Relaxed structures from a DFT study of a neutral P atom on Si's site in H-covered 4H-SiC(11-20)

They can include metastable forms and reference structures, such as a clean host or a free molecule. Learned potentials proposed many of the starting structures, and made any amorphous part.

A slab (C64H32PSi63, net moment 1 μB), relaxed in r2SCAN+rVV10 with the first 32 atoms held:
160
Lattice="10.6518 0 0 0 10.0684 0 0 0 25" pbc="T T F"
H 2.848 2.021 6
H 8.174 2.021 6
H 1.073 4.538 6
H 6.399 4.538 6
H 4.253 7.055 6
H 9.579 7.055 6
H 0.702 9.572 6
H 6.028 9.572 6
H 0.509 2.25 6.335
H 5.835 2.25 6.335
H 4.06 4.767 6.335
H 9.386 4.767 6.335
H 1.266 7.284 6.335
H 6.592 7.284 6.335
H 3.041 9.801 6.335
H 8.367 9.801 6.335
Si 0 0 7.217
Si 5.326 0 7.217
C 0 1.89 7.217
C 5.326 1.89 7.217
Si 3.551 2.517 7.217
Si 8.877 2.517 7.217
C 3.551 4.407 7.217
C 8.877 4.407 7.217
Si 1.775 5.034 7.217
Si 7.101 5.034 7.217
C 1.775 6.924 7.217
C 7.101 6.924 7.217
Si 3.551 7.551 7.217
Si 8.877 7.551 7.217
C 3.551 9.441 7.217
C 8.877 9.441 7.217
Si 2.653 0.006 8.736
Si 7.979 0.006 8.737
C 2.66 1.895 8.741
C 7.987 1.895 8.742
Si 0.891 2.523 8.739
Si 6.219 2.522 8.737
C 6.221 4.403 8.746
Si 4.449 5.039 8.735
Si 9.773 5.034 8.74
C 4.44 6.929 8.742
C 9.765 6.927 8.743
Si 0.881 7.555 8.736
Si 6.209 7.556 8.737
C 0.883 9.436 8.745
C 6.209 9.435 8.743
C 0.891 4.402 8.753
Si 5.32 0.003 10.274
Si 10.646 0.002 10.279
C 0.001 1.9 10.279
C 5.323 1.893 10.269
Si 3.553 2.52 10.279
Si 8.877 2.52 10.277
C 3.551 4.405 10.266
C 8.89 4.404 10.28
Si 1.792 5.041 10.272
Si 7.108 5.037 10.286
C 1.776 6.927 10.273
C 7.1 6.929 10.274
Si 3.55 7.554 10.274
Si 8.871 7.554 10.275
C 3.545 9.438 10.273
C 8.871 9.441 10.275
Si 7.981 0.005 11.81
C 2.654 1.886 11.807
C 7.98 1.897 11.81
Si 0.888 2.505 11.816
Si 6.199 2.52 11.809
C 6.204 4.404 11.814
Si 4.433 5.024 11.793
Si 9.749 5.042 11.823
C 4.437 6.92 11.811
C 9.761 6.928 11.814
Si 0.877 7.542 11.796
Si 6.214 7.552 11.81
C 0.885 9.425 11.815
C 6.205 9.439 11.812
Si 2.656 10.063 11.807
C 0.918 4.424 11.866
Si 5.317 0 13.348
C 5.311 1.897 13.348
C 10.644 1.886 13.339
Si 3.539 2.508 13.334
C 3.494 4.42 13.345
C 8.864 4.404 13.343
Si 7.094 5.038 13.34
C 1.773 6.869 13.35
Si 3.564 7.541 13.349
Si 8.87 7.553 13.349
C 3.537 9.426 13.347
C 8.869 9.439 13.348
Si 10.643 10.063 13.342
Si 8.87 2.521 13.35
P 1.791 5.042 13.374
C 7.097 6.929 13.35
C 0.908 4.42 14.828
Si 7.978 0.005 14.883
C 2.653 1.894 14.878
C 7.975 1.896 14.879
Si 0.872 2.508 14.868
Si 6.202 2.519 14.881
C 6.195 4.407 14.873
Si 4.417 5.044 14.896
Si 9.745 5.024 14.869
C 4.435 6.93 14.889
C 9.758 6.921 14.885
Si 0.875 7.542 14.898
Si 6.211 7.555 14.886
C 0.883 9.427 14.875
C 6.204 9.44 14.883
Si 2.656 10.067 14.884
Si 5.315 0.006 16.418
Si 10.64 0.002 16.413
C 5.314 1.893 16.42
C 10.644 1.895 16.411
Si 3.548 2.522 16.418
Si 8.876 2.528 16.403
C 3.545 4.401 16.426
C 8.871 4.408 16.416
Si 1.794 5.047 16.398
Si 7.099 5.041 16.412
C 1.775 6.928 16.425
C 7.099 6.928 16.423
Si 3.542 7.562 16.422
Si 8.865 7.558 16.42
C 3.544 9.441 16.424
C 8.871 9.44 16.42
Si 2.65 0.019 17.947
Si 7.979 0.021 17.944
C 2.634 1.89 17.925
C 7.966 1.892 17.917
Si 0.884 2.529 17.931
Si 6.212 2.527 17.939
C 0.851 4.389 17.885
C 6.184 4.389 17.916
Si 4.439 5.046 17.949
Si 9.758 5.051 17.938
C 4.451 6.921 17.928
C 9.776 6.922 17.928
Si 0.875 7.561 17.948
Si 6.204 7.56 17.944
C 0.906 9.423 17.918
C 6.234 9.423 17.92
H 3.139 2.263 18.823
H 8.473 2.265 18.815
H 1.381 4.745 18.78
H 6.7 4.735 18.821
H 3.944 7.291 18.827
H 9.266 7.29 18.826
H 0.389 9.774 18.821
H 5.722 9.772 18.827
H 0.187 2.073 19.171
H 5.525 2.059 19.18
H 3.746 4.588 19.189
H 9.083 4.577 19.18
H 1.567 7.09 19.185
H 6.893 7.091 19.184
H 3.337 9.622 19.188
H 8.668 9.626 19.184

A slab (C64H32PSi63, net moment 1 μB), relaxed in r2SCAN+rVV10 with the first 32 atoms held:
160
Lattice="10.6518 0 0 0 10.0684 0 0 0 25" pbc="T T F"
H 2.848 2.021 6
H 8.174 2.021 6
H 1.073 4.538 6
H 6.399 4.538 6
H 4.253 7.055 6
H 9.579 7.055 6
H 0.702 9.572 6
H 6.028 9.572 6
H 0.509 2.25 6.335
H 5.835 2.25 6.335
H 4.06 4.767 6.335
H 9.386 4.767 6.335
H 1.266 7.284 6.335
H 6.592 7.284 6.335
H 3.041 9.801 6.335
H 8.367 9.801 6.335
Si 0 0 7.217
Si 5.326 0 7.217
C 0 1.89 7.217
C 5.326 1.89 7.217
Si 3.551 2.517 7.217
Si 8.877 2.517 7.217
C 3.551 4.407 7.217
C 8.877 4.407 7.217
Si 1.775 5.034 7.217
Si 7.101 5.034 7.217
C 1.775 6.924 7.217
C 7.101 6.924 7.217
Si 3.551 7.551 7.217
Si 8.877 7.551 7.217
C 3.551 9.441 7.217
C 8.877 9.441 7.217
Si 2.651 0.002 8.738
Si 7.98 0.005 8.738
C 7.991 1.894 8.743
Si 0.893 2.525 8.743
Si 6.222 2.524 8.734
C 0.89 4.402 8.741
C 6.218 4.402 8.741
Si 4.452 5.041 8.739
Si 9.773 5.038 8.737
C 4.439 6.931 8.743
C 9.764 6.929 8.742
Si 0.882 7.553 8.738
Si 6.209 7.556 8.739
C 0.883 9.434 8.744
C 6.21 9.437 8.744
C 2.661 1.891 8.75
Si 5.322 0.002 10.274
Si 10.648 0 10.276
C 0.005 1.89 10.28
C 5.324 1.896 10.273
Si 3.556 2.533 10.271
Si 8.876 2.519 10.279
C 3.554 4.407 10.271
C 8.88 4.406 10.276
Si 1.777 5.024 10.273
Si 7.102 5.038 10.274
C 1.775 6.923 10.274
C 7.101 6.93 10.275
Si 3.547 7.549 10.277
Si 8.875 7.554 10.276
C 3.545 9.442 10.278
C 8.872 9.44 10.275
Si 7.985 0 11.811
C 7.977 1.89 11.813
Si 0.882 2.533 11.81
Si 6.214 2.534 11.804
C 0.887 4.405 11.809
C 6.215 4.407 11.809
Si 4.452 5.029 11.79
Si 9.766 5.04 11.817
C 4.434 6.917 11.818
C 9.765 6.931 11.812
Si 0.888 7.547 11.811
Si 6.213 7.547 11.812
C 0.89 9.442 11.813
C 6.207 9.441 11.814
Si 2.664 10.057 11.816
C 2.692 1.913 11.861
Si 10.647 0.002 13.345
C 5.262 1.913 13.346
C 10.645 1.897 13.344
P 3.548 2.51 13.343
Si 8.86 2.524 13.346
C 3.549 4.341 13.348
C 8.876 4.406 13.349
Si 1.751 5.027 13.348
Si 7.101 5.022 13.348
C 1.782 6.916 13.349
C 7.102 6.923 13.349
Si 3.55 7.541 13.348
Si 8.877 7.551 13.348
C 3.548 9.429 13.347
C 8.873 9.438 13.349
Si 5.316 10.057 13.346
C 2.69 1.916 14.825
Si 7.984 0.001 14.882
C 7.976 1.892 14.878
Si 0.877 2.533 14.873
Si 6.212 2.535 14.884
C 0.887 4.406 14.886
C 6.211 4.409 14.887
Si 4.446 5.029 14.901
Si 9.764 5.04 14.878
C 4.434 6.918 14.88
C 9.764 6.932 14.887
Si 0.887 7.549 14.884
Si 6.212 7.548 14.882
C 0.889 9.443 14.881
C 6.206 9.442 14.88
Si 2.663 10.059 14.873
Si 5.319 0.005 16.417
Si 10.643 0.002 16.416
C -0.001 1.89 16.407
C 5.321 1.895 16.418
Si 3.561 2.538 16.41
Si 8.877 2.526 16.41
C 3.548 4.407 16.427
C 8.873 4.407 16.422
Si 1.777 5.032 16.421
Si 7.103 5.041 16.423
C 1.776 6.924 16.424
C 7.102 6.929 16.422
Si 3.543 7.554 16.415
Si 8.871 7.559 16.42
C 3.547 9.442 16.415
C 8.873 9.44 16.422
Si 2.652 0.014 17.938
Si 7.983 0.018 17.945
C 2.638 1.884 17.897
C 7.972 1.89 17.922
Si 0.889 2.528 17.93
Si 6.218 2.527 17.942
C 0.856 4.388 17.923
C 6.186 4.389 17.926
Si 9.762 5.049 17.947
Si 4.443 5.053 17.949
C 4.454 6.926 17.925
C 9.779 6.922 17.929
Si 0.879 7.558 17.944
Si 6.206 7.563 17.941
C 0.909 9.421 17.918
C 6.237 9.426 17.919
H 3.158 2.263 18.786
H 8.478 2.264 18.82
H 1.369 4.73 18.832
H 6.701 4.73 18.834
H 3.945 7.297 18.823
H 9.272 7.293 18.828
H 0.398 9.77 18.825
H 5.724 9.774 18.826
H 0.206 2.048 19.17
H 5.525 2.052 19.177
H 3.75 4.592 19.19
H 9.073 4.586 19.187
H 1.57 7.092 19.184
H 6.894 7.095 19.182
H 3.345 9.63 19.179
H 8.668 9.622 19.187

A slab (C64H32PSi63, net moment 1 μB), relaxed in r2SCAN+rVV10 with the first 32 atoms held:
160
Lattice="10.6518 0 0 0 10.0684 0 0 0 25" pbc="T T F"
H 2.848 2.021 6
H 8.174 2.021 6
H 1.073 4.538 6
H 6.399 4.538 6
H 4.253 7.055 6
H 9.579 7.055 6
H 0.702 9.572 6
H 6.028 9.572 6
H 0.509 2.25 6.335
H 5.835 2.25 6.335
H 4.06 4.767 6.335
H 9.386 4.767 6.335
H 1.266 7.284 6.335
H 6.592 7.284 6.335
H 3.041 9.801 6.335
H 8.367 9.801 6.335
Si 0 0 7.217
Si 5.326 0 7.217
C 0 1.89 7.217
C 5.326 1.89 7.217
Si 3.551 2.517 7.217
Si 8.877 2.517 7.217
C 3.551 4.407 7.217
C 8.877 4.407 7.217
Si 1.775 5.034 7.217
Si 7.101 5.034 7.217
C 1.775 6.924 7.217
C 7.101 6.924 7.217
Si 3.551 7.551 7.217
Si 8.877 7.551 7.217
C 3.551 9.441 7.217
C 8.877 9.441 7.217
Si 2.654 0.005 8.741
Si 7.978 0.006 8.737
C 7.985 1.894 8.739
Si 0.889 2.521 8.742
Si 6.219 2.519 8.736
C 0.898 4.4 8.747
C 6.215 4.402 8.745
Si 4.452 5.048 8.733
Si 9.772 5.031 8.741
C 4.442 6.93 8.74
C 9.764 6.926 8.742
Si 0.88 7.556 8.736
Si 6.211 7.56 8.734
C 0.883 9.437 8.745
C 6.209 9.435 8.741
C 2.666 1.902 8.75
Si 10.644 0.005 10.277
C 5.327 1.886 10.267
C 10.646 1.895 10.273
Si 3.563 2.513 10.3
Si 8.873 2.519 10.274
C 3.571 4.425 10.306
C 8.87 4.403 10.276
Si 1.769 5.046 10.279
Si 7.106 5.048 10.275
C 1.769 6.93 10.275
C 7.099 6.931 10.269
Si 3.542 7.536 10.269
Si 8.875 7.555 10.276
C 3.549 9.424 10.28
C 8.868 9.441 10.274
Si 5.321 10.062 10.274
Si 7.979 0.002 11.812
C 2.652 1.887 11.809
C 7.972 1.902 11.81
Si 0.879 2.516 11.809
Si 6.182 2.512 11.811
C 0.884 4.406 11.809
C 6.169 4.424 11.81
P 4.436 4.966 11.808
Si 9.749 5.036 11.811
C 4.437 6.844 11.81
C 9.759 6.928 11.811
Si 6.221 7.535 11.812
Si 0.879 7.556 11.811
C 0.88 9.439 11.81
C 6.2 9.423 11.811
Si 2.655 10.063 11.811
Si 10.646 0.004 13.346
C 10.645 1.895 13.344
Si 3.562 2.513 13.321
C 3.568 4.425 13.308
C 8.864 4.402 13.344
Si 1.768 5.048 13.345
C 1.77 6.932 13.345
Si 8.876 7.553 13.35
C 3.551 9.424 13.339
C 8.87 9.441 13.348
C 5.325 1.886 13.354
Si 8.87 2.52 13.351
Si 7.102 5.047 13.351
C 7.099 6.931 13.354
Si 3.544 7.535 13.356
Si 5.324 10.062 13.351
Si 2.66 0.004 14.879
Si 7.985 0.005 14.887
C 2.665 1.903 14.869
C 7.984 1.896 14.886
Si 0.881 2.519 14.878
Si 6.212 2.517 14.887
C 0.892 4.404 14.872
C 6.211 4.407 14.881
Si 4.44 5.048 14.885
Si 9.761 5.027 14.881
C 4.44 6.933 14.886
C 9.762 6.926 14.884
Si 0.883 7.554 14.886
Si 6.214 7.558 14.891
C 0.884 9.442 14.881
C 6.211 9.44 14.887
Si 5.318 0.006 16.42
Si 10.645 0.006 16.419
C 5.32 1.893 16.422
C 10.648 1.893 16.42
Si 3.554 2.524 16.411
Si 8.881 2.527 16.415
C 3.549 4.403 16.408
C 8.876 4.407 16.424
Si 1.782 5.039 16.405
Si 7.108 5.039 16.421
C 1.777 6.928 16.42
C 7.103 6.927 16.425
Si 3.542 7.561 16.42
Si 8.872 7.558 16.42
C 3.548 9.442 16.42
C 8.875 9.44 16.423
Si 2.655 0.02 17.944
Si 7.982 0.018 17.947
C 2.643 1.891 17.921
C 7.969 1.89 17.925
Si 0.891 2.53 17.939
Si 6.215 2.527 17.943
C 0.863 4.392 17.912
C 6.186 4.389 17.92
Si 4.441 5.046 17.937
Si 9.769 5.051 17.946
C 4.453 6.92 17.925
C 9.782 6.924 17.928
Si 0.882 7.56 17.943
Si 6.206 7.56 17.945
C 0.912 9.423 17.92
C 6.237 9.423 17.922
H 3.152 2.262 18.818
H 8.476 2.261 18.824
H 1.38 4.739 18.817
H 6.695 4.737 18.828
H 3.945 7.286 18.825
H 9.274 7.294 18.826
H 0.398 9.771 18.826
H 5.723 9.771 18.828
H 0.202 2.064 19.181
H 5.527 2.059 19.184
H 3.742 4.583 19.171
H 9.086 4.584 19.188
H 1.574 7.091 19.181
H 6.894 7.091 19.186
H 3.346 9.624 19.183
H 8.669 9.621 19.187

A slab (C64H32PSi63), relaxed in r2SCAN+rVV10 with the first 32 atoms held:
160
Lattice="10.6518 0 0 0 10.0684 0 0 0 25" pbc="T T F"
H 2.848 2.021 6
H 8.174 2.021 6
H 1.073 4.538 6
H 6.399 4.538 6
H 4.253 7.055 6
H 9.579 7.055 6
H 0.702 9.572 6
H 6.028 9.572 6
H 0.509 2.25 6.335
H 5.835 2.25 6.335
H 4.06 4.767 6.335
H 9.386 4.767 6.335
H 1.266 7.284 6.335
H 6.592 7.284 6.335
H 3.041 9.801 6.335
H 8.367 9.801 6.335
Si 0 0 7.217
Si 5.326 0 7.217
C 0 1.89 7.217
C 5.326 1.89 7.217
Si 3.551 2.517 7.217
Si 8.877 2.517 7.217
C 3.551 4.407 7.217
C 8.877 4.407 7.217
Si 1.775 5.034 7.217
Si 7.101 5.034 7.217
C 1.775 6.924 7.217
C 7.101 6.924 7.217
Si 3.551 7.551 7.217
Si 8.877 7.551 7.217
C 3.551 9.441 7.217
C 8.877 9.441 7.217
Si 2.654 0.003 8.737
Si 7.979 0.002 8.736
C 2.67 1.892 8.747
C 7.986 1.893 8.74
Si 0.891 2.524 8.74
Si 6.228 2.532 8.732
C 0.892 4.403 8.742
C 6.216 4.402 8.741
Si 4.446 5.037 8.735
Si 9.776 5.04 8.735
C 4.441 6.928 8.74
C 9.767 6.93 8.741
Si 0.885 7.557 8.738
Si 6.21 7.553 8.738
C 0.882 9.438 8.744
C 6.207 9.44 8.746
Si 10.642 0.002 10.28
C 5.352 1.911 10.321
C 10.639 1.893 10.276
Si 3.54 2.531 10.286
Si 8.874 2.532 10.267
C 3.552 4.406 10.269
C 8.881 4.407 10.272
Si 1.778 5.039 10.277
Si 7.115 5.028 10.264
C 1.779 6.931 10.271
C 7.101 6.917 10.275
Si 3.552 7.55 10.277
Si 8.875 7.55 10.275
C 3.55 9.442 10.273
C 8.866 9.443 10.274
Si 5.323 10.056 10.282
C 2.653 1.894 11.808
C 7.923 1.914 11.807
Si 0.873 2.523 11.807
P 6.204 2.515 11.804
C 6.213 4.341 11.805
C 0.888 4.407 11.807
Si 4.42 5.022 11.809
Si 9.764 5.032 11.809
C 4.449 6.914 11.809
C 9.767 6.927 11.808
Si 6.216 7.54 11.808
Si 0.891 7.553 11.809
C 0.881 9.438 11.809
C 6.209 9.429 11.809
Si 2.655 10.067 11.808
Si 7.977 10.059 11.809
Si 10.645 0 13.342
C 5.349 1.911 13.29
C 10.636 1.892 13.338
Si 3.54 2.531 13.336
C 3.548 4.406 13.348
C 8.876 4.406 13.346
Si 1.775 5.041 13.345
C 1.779 6.931 13.346
C 7.101 6.918 13.339
Si 3.553 7.549 13.344
Si 8.877 7.55 13.345
C 3.551 9.442 13.341
C 8.869 9.443 13.342
Si 5.324 10.058 13.34
Si 8.874 2.532 13.357
Si 7.114 5.031 13.357
Si 2.66 0.003 14.88
Si 7.984 0.001 14.882
C 2.662 1.894 14.868
C 7.983 1.897 14.88
Si 0.877 2.521 14.876
Si 6.216 2.529 14.879
C 0.885 4.407 14.876
C 6.211 4.407 14.877
Si 4.433 5.033 14.883
Si 9.761 5.036 14.885
C 4.439 6.928 14.881
C 9.765 6.931 14.881
Si 0.887 7.555 14.881
Si 6.213 7.551 14.88
C 0.883 9.442 14.878
C 6.207 9.442 14.874
Si 5.313 0.002 16.407
Si 10.643 0.006 16.415
C 5.315 1.891 16.396
C 10.647 1.894 16.416
Si 3.55 2.528 16.404
Si 8.881 2.529 16.416
C 3.545 4.407 16.419
C 8.873 4.407 16.423
Si 1.778 5.041 16.412
Si 7.108 5.042 16.414
C 1.777 6.929 16.419
C 7.104 6.929 16.417
Si 3.544 7.558 16.415
Si 8.871 7.561 16.413
C 3.546 9.439 16.418
C 8.873 9.443 16.419
Si 2.654 0.018 17.941
Si 7.979 0.019 17.942
C 2.642 1.89 17.915
C 7.962 1.89 17.919
Si 0.889 2.529 17.937
Si 6.209 2.525 17.924
C 0.858 4.391 17.915
C 6.181 4.387 17.91
Si 4.437 5.05 17.943
Si 9.765 5.052 17.946
C 4.454 6.923 17.923
C 9.78 6.925 17.923
Si 0.881 7.562 17.94
Si 6.206 7.562 17.938
C 0.91 9.424 17.917
C 6.234 9.425 17.912
H 3.152 2.264 18.81
H 8.462 2.265 18.82
H 1.375 4.737 18.82
H 6.697 4.727 18.818
H 3.947 7.294 18.822
H 9.273 7.297 18.821
H 0.395 9.771 18.823
H 5.718 9.772 18.817
H 5.506 2.049 19.151
H 0.2 2.058 19.176
H 3.75 4.586 19.183
H 9.075 4.59 19.186
H 1.572 7.093 19.179
H 6.898 7.096 19.177
H 3.344 9.626 19.181
H 8.665 9.623 19.183

A slab (C64H31PSi63), relaxed in r2SCAN+rVV10 with the first 32 atoms held:
159
Lattice="10.6518 0 0 0 10.0684 0 0 0 25" pbc="T T F"
H 2.848 2.021 6
H 8.174 2.021 6
H 1.073 4.538 6
H 6.399 4.538 6
H 4.253 7.055 6
H 9.579 7.055 6
H 0.702 9.572 6
H 6.028 9.572 6
H 0.509 2.25 6.335
H 5.835 2.25 6.335
H 4.06 4.767 6.335
H 9.386 4.767 6.335
H 1.266 7.284 6.335
H 6.592 7.284 6.335
H 3.041 9.801 6.335
H 8.367 9.801 6.335
Si 0 0 7.217
Si 5.326 0 7.217
C 0 1.89 7.217
C 5.326 1.89 7.217
Si 3.551 2.517 7.217
Si 8.877 2.517 7.217
C 3.551 4.407 7.217
C 8.877 4.407 7.217
Si 1.775 5.034 7.217
Si 7.101 5.034 7.217
C 1.775 6.924 7.217
C 7.101 6.924 7.217
Si 3.551 7.551 7.217
Si 8.877 7.551 7.217
C 3.551 9.441 7.217
C 8.877 9.441 7.217
Si 2.654 0.004 8.739
Si 7.98 0.004 8.739
C 2.662 1.895 8.743
C 7.988 1.895 8.743
Si 0.892 2.521 8.739
Si 6.218 2.521 8.739
C 0.892 4.402 8.744
C 6.218 4.402 8.744
Si 4.448 5.038 8.739
Si 9.774 5.038 8.739
C 4.439 6.929 8.742
C 9.765 6.929 8.742
Si 0.883 7.555 8.739
Si 6.209 7.555 8.739
C 0.883 9.436 8.744
C 6.209 9.436 8.744
Si 5.322 0.001 10.278
Si 10.648 0.001 10.279
C 0.001 1.894 10.276
C 5.326 1.894 10.274
Si 3.552 2.519 10.278
Si 8.879 2.519 10.278
C 3.555 4.405 10.275
C 8.881 4.405 10.276
Si 1.78 5.035 10.279
Si 7.106 5.035 10.277
C 1.775 6.928 10.275
C 7.101 6.928 10.274
Si 3.548 7.553 10.277
Si 8.875 7.553 10.278
C 3.546 9.44 10.276
C 8.873 9.439 10.276
Si 2.661 0.001 11.815
Si 7.987 0.001 11.815
C 2.663 1.894 11.815
C 7.989 1.894 11.814
Si 0.887 2.517 11.815
Si 6.213 2.517 11.813
C 0.89 4.404 11.815
C 6.216 4.404 11.812
Si 4.44 5.035 11.813
Si 9.767 5.035 11.815
C 4.438 6.928 11.811
C 9.765 6.928 11.813
Si 0.888 7.551 11.814
Si 6.214 7.551 11.811
C 0.886 9.438 11.815
C 6.212 9.438 11.814
Si 7.104 5.034 13.347
C 7.103 6.927 13.348
Si 3.551 7.552 13.347
Si -0.001 0 13.353
Si 5.324 0 13.35
C 0 1.894 13.354
C 5.324 1.893 13.35
Si 3.55 2.518 13.353
Si 8.876 2.517 13.353
C 3.552 4.404 13.352
C 8.881 4.404 13.354
Si 1.778 5.034 13.353
C 1.776 6.928 13.352
Si 8.878 7.551 13.351
C 3.548 9.439 13.354
C 8.875 9.439 13.353
Si 2.661 -0.001 14.895
Si 7.986 0.003 14.89
C 2.662 1.898 14.894
C 7.987 1.895 14.89
Si 0.886 2.517 14.893
Si 6.212 2.516 14.887
C 0.894 4.404 14.894
C 6.216 4.403 14.88
Si 4.448 5.039 14.887
Si 9.766 5.036 14.894
C 4.441 6.929 14.879
C 9.766 6.93 14.889
Si 0.888 7.551 14.89
Si 6.214 7.554 14.883
C 0.885 9.439 14.892
C 6.211 9.439 14.887
Si 10.642 0.004 16.427
C 5.316 1.885 16.423
C 10.643 1.893 16.431
Si 3.553 2.525 16.43
Si 8.873 2.526 16.426
C 3.577 4.421 16.437
C 8.87 4.406 16.432
Si 1.784 5.035 16.433
Si 7.096 5.043 16.413
C 1.779 6.922 16.427
C 7.109 6.926 16.415
Si 3.549 7.54 16.413
Si 8.874 7.559 16.423
C 3.549 9.426 16.435
C 8.871 9.442 16.432
Si 5.315 10.063 16.424
C 2.643 1.887 17.936
C 7.949 1.897 17.932
Si 6.193 2.532 17.944
C 0.862 4.386 17.933
C 6.13 4.408 17.893
C 4.464 6.859 17.905
C 9.783 6.923 17.932
Si 6.211 7.533 17.936
Si 0.885 7.559 17.95
C 0.911 9.421 17.927
C 6.226 9.402 17.928
Si 2.657 0.013 17.957
Si 7.968 0.017 17.953
Si 0.89 2.524 17.952
P 4.363 4.991 18.047
Si 9.767 5.05 17.955
H 3.147 2.269 18.831
H 8.457 2.259 18.833
H 1.385 4.728 18.836
H 6.613 4.736 18.823
H 3.959 7.236 18.802
H 9.277 7.296 18.831
H 5.711 9.747 18.834
H 0.397 9.766 18.835
H 0.198 2.053 19.189
H 5.505 2.076 19.187
H 9.073 4.589 19.193
H 1.576 7.091 19.188
H 6.897 7.064 19.176
H 3.342 9.612 19.197
H 8.661 9.634 19.195
